Relaxed structures: amorphous SiO2/HfO2 with an oxide layer of 75% Gd and 25% Ta

Each slab has the added oxide between SiO2 below and HfO2 above. Learned potentials melted, quenched and relaxed it. DFT then relaxed only its middle, for up to 12 steps.

A slab (Gd6Hf24O110Si24Ta2), relaxed in r2SCAN:
166
Lattice="10.5 0 0 0 10.5 0 0 0 30" pbc="T T F"
O 1.498 8.148 5.464
O 4.139 8.991 5.594
O 9.318 9.075 5.566
O 6.758 9.815 5.834
O 3.448 6.298 5.884
Si 2.994 7.885 6.067
Si 0.307 8.926 6.255
O 0.81 10.486 6.359
Si 5.265 9.789 6.52
Si 8.231 9.89 6.492
O 5.073 0.924 6.694
O 8.931 0.849 6.884
O 4.364 3.748 6.925
O 0.397 2.699 7.136
Si 3.603 5.219 7.145
Si 0.012 1.104 7.247
Si 4.455 2.186 7.531
O 2.082 4.79 7.575
O 2.952 1.601 7.73
O 2.825 8.132 7.675
O 10.45 8.149 7.674
O 5.263 8.869 7.897
O 8.076 9.159 7.925
Si 1.056 3.74 8.245
O 4.382 6.175 8.253
O 8.307 6.559 8.345
Si 4.171 7.804 8.533
Si 9.045 8.014 8.503
O 0.596 0.721 8.745
O 5.297 2.321 8.931
O 6.665 4.502 9.046
Si 2.056 1.378 9.063
O 10.365 4.466 9.052
O 1.807 2.922 9.469
Si 7.51 5.794 9.539
Si 5.757 3.495 9.897
O 3.805 8.355 10.036
O 2.79 0.371 10.1
O 9.335 8.26 10.082
O 6.48 6.795 10.309
O 4.397 4.178 10.463
Si 10.149 4.968 10.574
O 8.572 5.262 10.639
O 1.286 8.802 10.835
Si 2.783 9.39 10.808
O 0.437 6.346 10.907
O 6.627 3.052 11.201
Si 10.495 7.898 11.181
O 0.091 3.841 11.647
Si 4.007 4.762 11.914
Si 6.015 6.766 11.889
O 4.45 6.304 11.993
O 2.501 4.623 12.299
O 3.181 9.645 12.372
Si 6.565 3.879 12.595
O 6.816 5.47 12.55
O 6.304 8.105 12.643
O 9.913 8.121 12.678
Si 1.101 4.081 12.898
O 4.925 3.833 13.002
O 9.762 1.629 13.596
O 1.601 2.675 13.612
Gd 7.999 8.918 13.624
O 7.328 0.584 13.684
O 7.562 3.259 13.669
O 0.521 5.098 13.94
Si 2.677 9.443 13.899
Si 8.218 1.819 14.11
O 1.428 0.031 14.313
Si 0.706 1.549 14.35
O 2.066 8.013 14.298
Gd 0.033 6.957 14.849
O 8.294 7.085 14.945
O 3.964 9.575 14.932
O 4.887 5.798 15.216
Gd 4.116 3.722 15.316
O 3.479 1.591 15.613
O 8.869 9.935 15.558
O 8.245 2.057 15.771
O 0.438 1.654 15.938
Gd 3.735 7.406 15.986
Gd 6.927 5.857 16.114
O 5.928 0.098 16.375
O 1.785 6.364 16.367
Ta 4.05 0.244 16.64
O 5.828 3.592 16.593
O 10.144 4.758 16.553
Ta 7.768 0.398 16.708
O 2.332 3.785 16.683
Hf 0.537 10.223 16.663
Si 1.217 4.96 16.881
O 10.318 8.397 16.908
O 5.997 7.64 16.965
O 2.488 9.55 16.979
Gd 9.419 2.96 17.721
O 9.479 0.406 17.809
O 4.068 1.763 18.212
O 7.43 1.823 18.201
O 7.56 4.59 18.377
O 7.477 9.75 18.443
O 1.241 4.886 18.532
O 3.903 7.273 18.472
O 0.805 2.263 18.609
Hf 5.959 3.286 18.565
O 4.412 9.783 18.562
O 4.234 4.427 18.689
Hf 9.458 8.762 18.723
Hf 2.57 3.181 18.846
Hf 5.934 8.36 18.789
O 0.907 9.992 18.757
O 8.097 7.339 19.044
Hf 2.361 8.487 19.123
O 0.448 7.551 19.369
Hf 4.265 0.62 20.13
Hf 7.642 0.713 20.083
Hf 0.532 0.948 20.14
Hf 7.637 5.688 20.093
Hf 4.184 5.856 20.102
O 5.905 1.823 20.16
O 9.268 1.912 20.203
Hf 0.845 5.817 20.228
O 5.885 6.935 20.179
O 2.531 1.74 20.324
O 6.014 4.47 20.539
O 9.502 4.95 20.541
O 2.537 6.993 20.518
O 9.412 9.83 20.516
O 2.474 4.441 20.608
O 2.697 9.684 20.624
O 6.012 9.773 20.597
O 0.743 0.461 22.241
O 4.228 0.454 22.235
O 7.748 0.456 22.24
O 0.744 5.711 22.236
O 4.244 5.707 22.239
O 7.726 5.71 22.241
O 0.738 3.188 22.438
O 4.237 3.178 22.422
O 7.733 3.183 22.428
O 0.743 8.434 22.428
O 4.241 8.43 22.43
O 7.744 8.434 22.438
Hf 2.491 4.301 22.719
Hf 5.983 4.303 22.723
Hf 9.485 4.299 22.721
Hf 5.991 9.545 22.72
Hf 2.492 9.551 22.721
Hf 9.495 9.553 22.727
Hf 0.739 1.715 23.825
Hf 4.235 1.714 23.817
Hf 7.736 1.717 23.819
Hf 0.743 6.967 23.819
Hf 4.24 6.963 23.823
Hf 7.739 6.963 23.825
O 2.487 0.423 24.197
O 5.986 0.423 24.183
O 9.493 0.425 24.198
O 2.492 2.865 24.247
O 5.983 2.863 24.247
O 9.481 2.864 24.247
O 2.492 5.674 24.191
O 5.985 5.671 24.201
O 9.488 5.673 24.187
O 2.49 8.116 24.249
O 5.99 8.113 24.25
O 9.495 8.113 24.25

A slab (Gd6Hf24O110Si24Ta2), relaxed in r2SCAN:
166
Lattice="10.5 0 0 0 10.5 0 0 0 30" pbc="T T F"
O 9.98 6.447 5.481
O 8.835 9.25 5.502
O 1.002 4.284 5.827
O 8.344 1.584 5.909
Si 9.176 7.733 6.12
O 3.7 4.014 6.245
O 8.813 4.104 6.223
O 4.013 0.08 6.283
O 2.123 1.965 6.348
Si 10.143 5.045 6.322
O 7.734 7.048 6.312
O 5.351 8.254 6.276
Si 8.335 0.041 6.431
O 6.27 3.27 6.493
Si 7.845 2.907 6.744
Si 2.203 3.553 6.653
O 1.362 9.98 6.707
O 6.756 10.362 6.77
Si 2.582 0.539 6.935
O 5.545 5.747 6.863
Si 5.262 9.753 6.899
Si 6.294 7.138 6.993
Si 5.084 4.227 7.061
O 10.095 8.07 7.416
O 9.394 0.018 7.686
Si 0.196 9.522 7.772
O 10.331 5.324 7.924
O 1.98 3.914 8.241
O 7.871 2.614 8.359
O 2.798 0.661 8.535
O 6.611 7.559 8.54
O 4.989 9.603 8.486
O 4.756 4.007 8.631
Si 0.583 4.335 8.971
O 10.26 2.956 9.143
O 0.914 9.46 9.221
Si 5.653 8.504 9.509
Si 8.767 2.642 9.7
O 4.993 1.564 9.784
Si 3.368 1.288 9.89
Si 4.676 3.185 10
O 4.416 7.614 10.105
O 8.843 1.184 10.409
O 3.101 2.85 10.355
O 0.642 4.914 10.397
Si 1.551 9.695 10.704
O 8.114 3.717 10.758
O 6.434 9.198 10.75
O 2.665 0.339 10.957
O 5.5 3.8 11.209
Si 3.529 7.346 11.441
O 2.653 6.002 11.452
O 2.327 8.485 11.479
O 0.267 10.154 11.605
Si 1.044 5.753 11.66
Si 9.45 0.676 11.818
O 0.051 6.994 11.766
Si 6.96 4.08 11.867
O 6.888 5.68 12.196
Si 6.846 9.569 12.307
O 8.464 9.975 12.387
O 4.593 7.189 12.67
O 9.743 1.83 12.84
O 5.965 0.179 13.033
O 0.855 4.762 12.969
O 6.962 8.143 13.107
O 7.133 3.202 13.225
Si 6.116 6.763 13.153
Gd 10.312 8.483 13.257
O 1.298 7.102 14.238
Si 0.914 5.533 14.386
Gd 9.019 3.004 14.535
O 0.625 10.325 14.488
Gd 5.883 1.728 14.603
O 6.113 6.167 14.643
O 9.847 5.392 14.975
O 9.287 8.026 15.233
O 7.958 1.194 15.368
O 3.558 1.442 15.409
O 2.006 4.936 15.374
Ta 2 0.25 15.702
O 5.063 3.666 15.742
O 3.036 9.226 15.657
O 7.596 3.922 15.921
Si 9.478 6.63 16.078
Ta 6.208 5.081 16.248
Gd 2.572 7.204 16.206
Gd 9.289 10.068 16.155
O 1.222 2.006 16.604
Gd 2.992 3.427 16.557
O 4.431 6.152 16.816
O 8.057 6.376 16.829
O 0.404 6.712 16.894
O 0.778 10.159 17.133
O 6.218 5.019 18.304
O 8.864 10.056 18.277
O 2.48 5.086 18.461
O 2.631 7.627 18.525
Hf 1.037 1.206 18.59
O 2.843 2.45 18.619
O 9.635 5.042 18.644
O 6.039 10.35 18.636
O 2.829 10.475 18.578
O 9.585 2.099 18.696
O 6.087 2.335 18.66
O 6.118 7.509 18.748
Hf 4.385 6.381 18.847
O 9.566 7.555 18.842
Hf 7.743 1.055 19.039
Hf 0.766 6.314 18.98
Hf 7.905 6.343 18.957
Hf 4.437 1.039 19.154
O 0.729 10.153 19.958
Hf 9.634 3.659 20.089
Hf 2.589 3.814 20.141
Hf 6.137 3.753 20.104
Hf 2.569 9.028 20.07
Hf 9.509 9.072 20.104
O 4.41 4.892 20.204
Hf 6.086 8.964 20.162
O 7.813 4.883 20.349
O 0.959 2.39 20.447
O 0.86 4.893 20.441
O 4.289 7.656 20.534
O 4.348 10.138 20.548
O 7.808 10.223 20.534
O 4.385 2.413 20.642
O 7.839 2.412 20.588
O 0.938 7.672 20.567
O 7.812 7.671 20.606
O 2.6 3.564 22.228
O 6.104 3.568 22.23
O 9.601 3.565 22.224
O 2.615 8.818 22.235
O 6.111 8.819 22.24
O 9.606 8.814 22.237
O 2.606 1.041 22.425
O 6.107 1.045 22.431
O 9.606 1.04 22.419
O 2.606 6.294 22.422
O 6.106 6.295 22.43
O 9.606 6.293 22.423
Hf 0.855 2.159 22.709
Hf 4.355 2.159 22.716
Hf 7.857 2.16 22.712
Hf 0.857 7.41 22.718
Hf 4.358 7.411 22.722
Hf 7.858 7.413 22.723
Hf 2.603 4.824 23.809
Hf 6.105 4.825 23.814
Hf 9.604 4.823 23.807
Hf 2.607 10.076 23.817
Hf 6.108 10.077 23.821
Hf 9.608 10.078 23.815
O 0.854 0.727 24.24
O 4.354 0.727 24.245
O 7.861 0.728 24.242
O 0.853 3.534 24.178
O 4.353 3.534 24.183
O 7.855 3.535 24.181
O 0.855 5.974 24.238
O 4.352 5.973 24.245
O 7.857 5.975 24.242
O 0.86 8.785 24.186
O 4.358 8.787 24.191
O 7.858 8.786 24.195

A slab (Gd6Hf24O110Si24Ta2), relaxed in r2SCAN:
166
Lattice="10.5 0 0 0 10.5 0 0 0 29" pbc="T T F"
O 6.786 10.088 5.039
O 9.535 0.22 5.244
O 4.285 0.281 5.232
O 1.712 0.873 5.167
O 4.627 8.132 5.298
O 4.343 5.45 5.545
O 7.779 2.079 5.598
O 3.583 2.873 5.591
O 2.183 6.984 5.613
Si 5.308 9.598 5.649
Si 8.001 0.454 5.777
Si 3.167 1.306 5.8
O 9.868 6.897 5.923
Si 0.483 0.132 5.979
Si 3.774 6.914 6.01
O 8.024 4.979 6.19
O 0.832 9.074 6.252
Si 4.42 4.039 6.373
Si 0.841 7.464 6.401
Si 7.532 3.424 6.522
O 5.934 3.531 6.58
Si 8.569 6.41 6.812
O 7.524 7.674 7.054
O 5.565 9.463 7.246
O 7.997 10.326 7.306
O 0.487 0.898 7.425
O 3.092 1.121 7.405
O 3.866 6.94 7.654
Si 7.041 9.083 7.808
O 8.294 2.97 7.873
O 3.903 4.361 7.888
O 1.005 6.893 7.925
O 9.058 6.115 8.323
Si 1.804 0.98 8.37
Si 3.947 5.738 8.761
Si 10.357 6.688 9.13
O 2.408 10.27 9.325
Si 8.005 3.292 9.441
O 5.392 6.004 9.367
O 6.973 8.959 9.393
O 1.179 1.956 9.502
O 10.33 8.213 9.702
O 7.565 4.826 9.755
O 6.985 2.219 9.995
O 3.698 2.976 9.96
O 2.955 5.535 10.055
O 9.453 3.22 10.15
Si 6.433 5.663 10.529
Si 0.336 2.694 10.62
O 10.429 5.844 10.565
O 4.562 9.033 10.599
Si 3.123 9.851 10.735
Si 2.994 4.086 10.843
Si 6.166 8.713 10.771
O 6.581 7.177 11.209
Si 0.386 8.656 11.153
Gd 5.314 2.306 11.257
O 1.419 3.724 11.25
O 1.996 8.814 11.349
O 10.152 10.077 11.367
O 3.391 0.648 11.704
O 5.945 4.63 11.68
O 6.767 9.802 11.83
O 0.037 1.924 12.084
Si 10.007 6.091 12.184
O 3.621 3.773 12.339
O 10.305 7.695 12.322
O 8.541 5.642 12.645
Si 10.135 0.451 12.69
Gd 2.264 2.185 12.982
O 6.526 1.712 13.062
Si 7.013 0.212 13.16
O 0.539 5.453 13.321
O 8.722 0.177 13.502
Gd 6.641 5.183 13.649
O 0.92 0.236 13.67
O 5.602 7.074 14.071
O 6.3 9.913 14.375
O 10.012 3.429 14.684
O 2.053 3.842 14.737
Si 0.639 4.648 14.71
O 3.231 1.473 14.973
Ta 5.382 8.411 15.255
O 3.583 9.079 15.272
O 4.879 4.362 15.448
Hf 1.964 10.319 15.368
O 7.649 4.511 15.671
O 8.13 1.489 15.817
O 0.542 8.964 15.77
Gd 8.969 9.947 15.919
Hf 3.478 3.146 15.969
Ta 8.829 3.129 16.128
O 0.485 5.342 16.173
O 7.214 8.56 16.216
O 0.593 1.094 16.276
O 5.154 7.324 16.918
Gd 6.031 4.929 17.279
O 4.771 2.73 17.61
O 10.055 3.198 17.691
Gd 1.27 8.229 17.686
O 2.432 10.32 17.724
O 2.232 3.208 17.782
O 7.462 3.044 17.896
O 2.455 6.339 17.914
O 5.167 10.143 17.917
O 7.67 10.333 17.959
O 7.38 6.56 18.091
Hf 6.476 8.401 18.103
Hf 0.929 1.282 18.194
Hf 0.897 4.995 18.16
Hf 6.171 1.361 18.3
O 10.335 9.899 18.321
O 10.307 6.819 18.413
O 4.688 4.898 19.179
Hf 3.597 3.136 19.41
Hf 3.685 10.066 19.376
Hf 8.771 3.182 19.482
Hf 8.708 6.408 19.516
Hf 3.623 6.581 19.5
O 4.868 8.201 19.489
Hf 8.854 10.306 19.541
O 9.99 1.517 19.634
O 4.786 1.391 19.748
O 10.015 4.748 19.652
O 2.272 1.375 19.846
O 2.231 4.788 19.946
O 2.339 8.411 19.858
O 7.851 8.41 19.85
O 7.463 1.395 19.955
O 7.524 4.78 20.009
O 3.439 3.111 21.581
O 8.69 3.107 21.578
O 3.44 6.61 21.58
O 8.689 6.606 21.578
O 3.439 10.108 21.581
O 8.688 10.105 21.579
O 0.911 3.107 21.777
O 6.162 3.106 21.775
O 0.911 6.609 21.775
O 6.16 6.606 21.774
O 0.911 10.109 21.776
O 6.16 10.107 21.774
Hf 2.023 1.358 22.064
Hf 7.274 1.357 22.06
Hf 2.024 4.86 22.064
Hf 7.275 4.857 22.061
Hf 2.025 8.359 22.063
Hf 7.274 8.357 22.061
Hf 4.689 3.107 23.166
Hf 9.937 3.106 23.164
Hf 4.687 6.606 23.164
Hf 9.936 6.606 23.164
Hf 4.688 10.106 23.165
Hf 9.938 10.106 23.165
O 3.39 1.36 23.539
O 8.639 1.359 23.536
O 3.39 4.863 23.54
O 8.64 4.858 23.537
O 3.391 8.36 23.539
O 8.64 8.357 23.536
O 0.582 1.356 23.588
O 5.832 1.356 23.587
O 0.581 4.857 23.586
O 5.832 4.856 23.586
O 0.582 8.357 23.588
O 5.833 8.356 23.584

A slab (Gd6Hf24O110Si24Ta2), relaxed in r2SCAN:
166
Lattice="10.5 0 0 0 10.5 0 0 0 29" pbc="T T F"
O 10.209 9.089 5.218
O 7.659 10.104 5.209
O 9.969 1.146 5.306
O 5.818 1.536 5.323
O 5.078 9.391 5.284
O 4.571 6.675 5.4
O 2.568 8.235 5.419
O 1.618 2.688 5.569
Si 9.177 10.267 5.739
Si 6.171 0 5.785
O 4.926 4.071 5.77
O 2.42 5.132 5.81
Si 4.148 8.184 5.873
Si 1.2 8.951 5.933
O 1.77 10.483 5.945
O 7.561 3.459 5.958
Si 0.911 1.338 6.075
Si 6.017 2.934 6.163
Si 4.015 5.354 6.188
Si 1.333 4.062 6.404
O 10.188 4.301 6.41
Si 8.727 3.839 7.048
O 0.701 8.116 7.237
O 6.209 0.022 7.415
O 9.097 10.41 7.379
O 4.386 8.223 7.496
O 0.667 1.459 7.675
O 5.759 2.565 7.734
O 4.184 5.686 7.797
O 1.819 3.884 7.925
O 8.077 5.046 7.909
O 8.884 2.545 8.021
Si 9.695 1.157 8.265
Si 5.887 1.155 8.524
Si 4.749 7.035 8.556
O 1.591 6.322 8.762
O 6.361 6.863 8.766
Si 0.97 7.788 8.772
Si 7.298 5.58 9.212
Si 1.748 4.805 9.283
O 4.636 0.673 9.514
O 2.038 8.762 9.507
O 7.001 1.587 9.614
O 10.12 7.915 9.689
O 9.716 0.698 9.761
O 6.427 4.328 9.83
O 0.353 4.411 9.991
O 4.286 7.516 9.983
O 8.504 5.779 10.324
O 2.938 4.857 10.403
Si 7.076 2.974 10.47
O 8.654 3.222 10.682
Si 3.045 8.253 10.65
Si 9.505 4.564 10.836
Si 4.342 0.479 11.142
Si 9.511 8.287 11.177
Si 9.806 0.737 11.369
O 7.956 8.299 11.451
O 3.466 9.567 11.482
O 2.501 7.146 11.736
O 10.329 9.674 11.657
Si 3.368 5.624 11.837
O 5.766 0.073 11.853
O 3.526 1.614 11.883
O 0.318 1.798 11.921
O 6.427 2.615 11.911
O 8.334 0.761 12
O 4.869 6.103 12.144
O 10.292 7.337 12.315
O 9.892 4.781 12.391
Si 6.859 1.123 12.496
Gd 6.329 7.631 12.896
O 2.903 4.635 13.027
Gd 1.96 2.481 13.129
Si 9.69 6.137 13.256
Gd 1.434 9.019 13.32
O 8.111 6.363 13.586
O 6.816 1.135 14.063
O 1.283 0.534 14.293
O 5.725 8.982 14.594
O 10.415 6.052 14.667
Gd 4.427 4.244 14.816
O 10.33 8.959 14.757
O 5.842 6.244 14.911
O 2.201 7.883 15.078
O 2.767 2.801 15.165
Hf 5.87 0.333 15.597
Hf 7.691 6.111 15.626
Ta 0.24 0.063 15.87
O 5.157 2.276 15.921
Hf 0.507 7.408 16.034
Gd 4.322 7.85 16.024
O 4.026 10.37 16.151
O 9.148 0.879 16.288
O 3.629 5.577 16.287
O 8.642 7.66 16.314
O 8.672 4.614 16.447
Hf 3.316 1.715 16.795
O 1.469 0.823 17.112
O 0.487 9.078 17.205
O 6.807 10.322 17.307
O 6.859 6.003 17.612
O 1.143 6.277 17.604
O 5.653 8.126 17.782
O 2.276 3.232 17.91
O 7.37 2.946 18.102
Hf 2.931 5.183 18.089
Hf 7.768 8.274 18.085
Hf 8.291 0.97 18.253
Ta 8.248 4.685 18.299
O 4.53 1.616 18.544
O 3.053 9.631 18.657
O 9.989 1.694 18.81
O 4.695 4.474 18.84
O 8.97 6.681 18.792
O 8.929 9.669 18.788
O 3.719 6.814 18.948
Hf 1.239 9.951 18.998
O 9.88 4.375 19.181
Gd 5.099 9.954 19.176
Hf 5.568 6.419 19.294
Hf 0.905 2.882 19.375
Hf 5.769 2.868 19.398
Hf 0.306 6.385 19.475
O 6.894 1.132 19.855
O 1.798 1.195 19.949
O 6.976 4.736 19.89
O 1.726 4.835 19.884
O 1.186 8.118 19.866
O 6.777 8.055 19.902
O 0.399 2.912 21.519
O 5.65 2.914 21.523
O 0.404 6.415 21.521
O 5.653 6.412 21.522
O 0.402 9.916 21.522
O 5.653 9.915 21.523
O 2.928 2.914 21.721
O 8.178 2.912 21.718
O 2.931 6.412 21.719
O 8.181 6.413 21.716
O 2.931 9.914 21.719
O 8.179 9.913 21.726
Hf 1.817 1.162 22.004
Hf 7.067 1.163 22.008
Hf 1.817 4.663 22.006
Hf 7.066 4.663 22.005
Hf 1.819 8.163 22.005
Hf 7.068 8.162 22.007
Hf 4.402 2.913 23.11
Hf 9.654 2.912 23.106
Hf 4.405 6.411 23.109
Hf 9.653 6.412 23.107
Hf 4.404 9.913 23.108
Hf 9.657 9.912 23.11
O 0.452 1.164 23.479
O 3.259 1.163 23.532
O 5.701 1.164 23.481
O 8.511 1.165 23.534
O 0.449 4.662 23.476
O 3.258 4.663 23.534
O 5.7 4.662 23.479
O 8.509 4.663 23.529
O 0.451 8.164 23.477
O 3.261 8.164 23.531
O 5.701 8.161 23.479
O 8.51 8.16 23.533

A slab (Gd6Hf24O110Si24Ta2), relaxed in r2SCAN:
166
Lattice="10.5 0 0 0 10.5 0 0 0 30" pbc="T T F"
O 7.376 3.233 5.371
O 6.539 0.26 5.779
Si 7.037 1.801 6.156
O 9.09 5.178 6.271
O 6.461 5.6 6.325
Si 7.638 4.477 6.412
O 8.537 1.467 6.684
O 10.352 9.984 6.74
O 4.227 7.091 6.785
O 6.605 8.215 6.843
O 5.668 2.308 6.896
O 0.634 2.072 6.964
O 10.481 7.232 6.999
Si 6.073 9.755 6.995
O 4.453 9.65 7.132
Si 5.798 6.813 7.154
Si 9.944 0.983 7.27
O 2.06 8.692 7.266
O 3.15 3.108 7.361
O 0.946 4.693 7.373
Si 10.15 5.696 7.396
Si 0.469 8.68 7.516
Si 3.575 8.362 7.602
Si 1.544 3.213 7.702
O 7.687 3.846 7.91
Si 4.573 2.698 8.022
O 6.627 10.364 8.411
O 5.784 6.479 8.761
O 9.738 0.863 8.871
O 5.279 3.87 8.936
O 9.519 5.755 8.89
O 4.537 1.378 8.978
O 0.088 8.867 9.098
O 3.736 7.984 9.191
O 1.504 2.949 9.29
Si 6.876 3.673 9.294
Si 5.978 0.838 9.543
O 6.994 2.124 9.773
Si 4.732 6.914 9.919
Si 0.031 10.325 9.894
O 1.495 0.515 10.2
O 7.322 4.79 10.335
Si 8.722 5.676 10.286
Si 1.836 2.053 10.591
O 3.814 5.777 10.581
O 5.876 0.085 10.986
O 8.312 7.07 10.981
O 5.67 7.446 11.087
O 3.328 2.269 11.161
O 9.5 4.553 11.166
O 9.889 10.157 11.341
O 1.468 5.385 11.462
O 0.823 2.71 11.697
Si 0.419 4.259 11.882
Si 2.996 5.704 11.985
Si 6.992 7.279 12.006
O 5.648 2.988 12.449
Si 4.046 2.89 12.494
Si 6.515 10.292 12.467
O 7.923 0.578 12.639
O 6.885 8.732 12.729
O 3.428 4.356 12.787
Si 9.383 10.316 12.886
Gd 7.515 3.898 13.039
O 7.037 6.022 13.007
O 3.098 6.941 12.975
O 10.4 4.474 13.387
O 9.399 8.889 13.607
O 5.558 0.224 13.701
O 3.545 1.917 13.72
O 10.127 0.891 13.887
Si 4.596 1.129 14.662
O 8.331 2.962 14.865
Si 0.109 4.742 14.927
Gd 2.87 7.001 15.131
O 9.365 5.684 15.433
O 5.425 2.281 15.5
O 1.477 5.389 15.452
Ta 9.356 1.452 15.6
Gd 9.312 8.196 15.588
O 3.994 0.084 15.734
O 0.194 3.329 15.736
O 1.037 8.315 15.73
O 8.262 10.463 15.817
O 3.849 5.033 16.191
O 6.717 4.519 16.535
Ta 5.053 3.725 16.725
O 0.34 0.897 16.816
O 3.92 8.06 16.803
Hf 8.766 4.351 16.913
Gd 5.753 9.393 16.863
Gd 2.103 9.844 16.859
O 7.499 7.924 17.122
O 3.248 2.7 17.227
Hf 1.821 4.214 17.186
O 8.743 2.383 17.374
O 0.021 4.613 17.881
O 2.48 5.569 18.539
O 5.347 3.161 18.595
O 8.228 5.411 18.577
O 2.057 8.467 18.632
O 5.315 0.48 18.651
O 9.019 0.218 18.846
O 2.012 0.541 18.85
O 5.337 5.886 18.804
O 5.419 8.406 18.816
Hf 0.059 1.553 18.854
Hf 7.015 7.036 18.886
Hf 3.651 7.299 18.93
Gd 7.305 1.839 19.115
Hf 3.565 1.949 19.185
O 1.646 3.048 19.155
O 9.403 2.853 19.824
O 7.436 8.512 20.186
Hf 5.417 4.572 20.365
Hf 8.826 4.628 20.391
Hf 2 4.706 20.358
Hf 1.844 9.589 20.359
Hf 5.404 9.786 20.368
O 3.706 3.419 20.538
O 0.15 8.55 20.486
Hf 9.037 9.628 20.485
O 7.051 3.459 20.556
O 3.673 8.603 20.563
O 0.256 0.635 20.773
O 3.781 0.658 20.807
O 0.171 5.477 20.815
O 7.121 5.949 20.827
O 3.599 5.962 20.806
O 7.101 0.497 20.867
O 1.913 4.697 22.488
O 5.407 4.698 22.487
O 8.91 4.703 22.482
O 1.908 9.949 22.485
O 5.416 9.95 22.483
O 8.907 9.951 22.485
O 1.909 1.974 22.685
O 5.413 1.974 22.678
O 8.911 1.979 22.669
O 1.913 7.223 22.68
O 5.41 7.226 22.676
O 8.91 7.226 22.678
Hf 0.158 0.861 22.969
Hf 3.66 0.861 22.968
Hf 7.162 0.858 22.967
Hf 0.16 6.112 22.968
Hf 3.661 6.109 22.972
Hf 7.159 6.11 22.968
Hf 1.91 3.447 24.072
Hf 5.412 3.443 24.07
Hf 8.91 3.445 24.064
Hf 1.91 8.695 24.068
Hf 5.412 8.695 24.067
Hf 8.909 8.695 24.069
O 0.159 4.739 24.439
O 3.66 4.737 24.446
O 7.159 4.736 24.438
O 0.155 9.988 24.44
O 3.66 9.988 24.437
O 7.16 9.987 24.443
O 0.155 2.297 24.495
O 3.662 2.296 24.495
O 7.165 2.294 24.492
O 0.16 7.547 24.494
O 3.662 7.547 24.496
O 7.159 7.544 24.495
